Relaxed point defects in WN2Be (P63mc)

Each is one defect in a periodic cell, named by the atoms that it adds and removes. Nearby atoms may have rearranged, and its site needn't be the most stable one. Unless it was free, the lattice is the bulk crystal's, which may come from another functional.

One interstitial H atom (Be24HN48W24, charge +1), loosely relaxed in r2SCAN:
97
Lattice="8.5484 4.9354 0 0 9.8708 0 0 0 10.0797" pbc="T T T"
W 1.433 2.47 0.054
W 0.003 4.947 0.084
W 2.845 4.935 0.074
W 5.691 4.927 0.084
W 1.431 7.405 0.074
W 4.276 7.398 0.074
W 7.119 7.405 0.055
W 0.002 9.864 0.054
W 2.863 9.863 0.085
W 5.705 9.871 0.074
W 4.275 12.33 0.074
W 7.122 12.34 0.074
N 0.001 1.645 1.288
N 1.423 4.111 1.309
N 4.265 4.106 1.315
N 7.124 4.114 1.308
N 0.001 6.591 1.316
N 2.85 6.579 1.313
N 5.7 6.578 1.308
N 1.425 9.049 1.309
N 4.285 9.041 1.317
N 7.126 9.047 1.309
N 2.849 11.513 1.309
N 5.7 11.515 1.313
Be 0 1.644 2.905
Be 2.847 1.644 2.919
Be 1.423 4.11 2.919
Be 4.27 4.109 2.923
Be 7.125 4.114 2.918
Be 0 6.584 2.924
Be 2.849 6.579 2.922
Be 5.7 6.58 2.918
Be 1.423 9.049 2.918
Be 4.277 9.045 2.925
Be 7.124 9.046 2.918
Be 5.699 11.515 2.922
N 1.42 0.824 3.706
N 2.843 3.289 3.707
N 5.695 3.292 3.705
N 1.421 5.759 3.706
N 4.272 5.757 3.705
N 7.122 5.759 3.705
N 2.848 8.227 3.705
N 5.699 8.224 3.707
N 8.545 8.224 3.705
N 4.271 10.693 3.706
N 7.122 10.694 3.705
N 8.546 13.165 3.707
W 1.423 2.469 5.112
W 4.272 2.468 5.111
W 2.847 4.934 5.111
W 5.694 4.932 5.108
W 8.546 4.934 5.111
W 1.424 7.405 5.111
W 4.274 7.402 5.111
W 7.122 7.404 5.112
W 2.851 9.867 5.109
W 5.7 9.87 5.111
W 8.546 9.873 5.109
W 7.121 12.341 5.111
N 1.421 0.824 6.358
N 0.001 3.285 6.358
N 2.848 3.287 6.351
N 1.425 5.76 6.352
N 4.272 5.755 6.352
N 7.128 5.759 6.358
N 0.001 8.227 6.351
N 2.853 8.222 6.352
N 5.702 8.223 6.351
N 4.278 10.691 6.352
N 7.125 10.696 6.352
N 5.697 13.158 6.353
H 0.008 1.634 7.739
Be 0.002 3.605 7.916
Be 6.84 5.592 7.911
Be 1.717 10.525 7.909
Be 2.853 3.289 7.954
Be 4.23 5.744 7.958
Be 1.441 5.799 7.957
Be 0.003 8.223 7.954
Be 2.885 8.187 7.958
Be 5.701 8.224 7.954
Be 4.326 10.681 7.957
Be 7.114 10.736 7.957
Be 5.67 13.123 7.958
N 1.424 4.132 8.74
N 4.266 4.105 8.747
N 7.106 4.104 8.74
N 0.002 6.59 8.747
N 2.852 6.578 8.746
N 5.684 6.566 8.74
N 1.447 9.04 8.74
N 4.286 9.041 8.747
N 7.128 9.068 8.741
N 2.868 11.501 8.74
N 5.701 11.514 8.746
N 0.002 1.646 8.782

One interstitial H atom (Be24HN48W24, charge -1), loosely relaxed in r2SCAN:
97
Lattice="8.5484 4.9354 0 0 9.8708 0 0 0 10.0797" pbc="T T T"
W 2.849 4.939 0.056
W 5.696 4.934 0.071
W 1.422 7.405 0.073
W 4.273 7.401 0.075
W 7.115 7.397 0.058
W 2.852 9.864 0.057
W 5.7 9.867 0.072
W 8.544 9.874 0.055
W 4.277 12.333 0.058
W 7.123 12.335 0.075
W 8.54 14.8 0.058
N 1.419 4.135 1.251
N 4.26 4.106 1.31
N 7.119 4.115 1.313
N 0 6.577 1.312
N 2.844 6.577 1.311
N 5.699 6.578 1.314
N 8.526 6.568 1.252
N 7.131 9.041 1.311
N 1.42 9.061 1.313
N 4.27 9.051 1.313
N 2.862 11.503 1.255
N 5.692 11.514 1.313
H 1.417 2.465 2.444
Be 0.273 1.804 2.844
Be 2.558 1.807 2.844
Be 1.418 3.784 2.839
Be 4.28 4.119 2.928
Be 7.133 4.144 2.928
Be 0.017 6.552 2.928
Be 2.825 6.551 2.927
Be 5.729 6.576 2.929
Be 1.42 9.035 2.931
Be 4.255 9.081 2.928
Be 7.109 9.054 2.93
Be 5.658 11.511 2.929
N 5.685 3.287 3.703
N 7.077 5.735 3.739
N 1.419 5.81 3.74
N 4.261 5.754 3.704
N 2.844 8.234 3.704
N 5.7 8.223 3.704
N 4.311 10.668 3.743
N 7.125 10.691 3.704
N 8.541 13.17 3.704
N 2.87 3.307 3.767
N 8.514 8.244 3.77
N 1.417 10.66 3.774
W 0.003 4.944 5.121
W 2.836 4.942 5.118
W 5.682 4.926 5.125
W 8.53 4.934 5.12
W 1.42 7.417 5.122
W 4.268 7.403 5.11
W 7.113 7.393 5.119
W 2.856 9.869 5.121
W 5.704 9.864 5.123
W 4.274 12.328 5.117
W 7.116 12.339 5.11
W 1.419 2.47 5.172
N 2.859 3.295 6.37
N 7.106 5.749 6.361
N 1.422 5.772 6.361
N 4.264 5.764 6.358
N 2.855 8.225 6.359
N 5.692 8.214 6.36
N 8.53 8.231 6.372
N 1.42 10.677 6.367
N 4.284 10.685 6.36
N 7.127 10.698 6.357
N 5.698 13.15 6.36
N 8.535 13.159 6.359
Be 2.865 3.298 7.958
Be 1.423 5.757 7.957
Be 4.278 5.762 7.957
Be 7.118 5.752 7.957
Be 2.851 8.214 7.957
Be 5.688 8.224 7.958
Be 8.528 8.233 7.959
Be 1.422 10.669 7.955
Be 4.274 10.689 7.956
Be 7.116 10.696 7.956
Be 8.543 13.148 7.957
Be 5.707 13.16 7.958
N 1.422 4.129 8.715
N 4.28 4.115 8.74
N 2.849 6.585 8.744
N 5.688 6.577 8.744
N 8.529 6.567 8.713
N 1.422 9.037 8.739
N 4.275 9.04 8.746
N 7.114 9.05 8.741
N 2.864 11.503 8.712
N 5.704 11.512 8.745
N 8.543 11.519 8.744
N 7.117 13.975 8.745
W 1.423 2.464 10.067
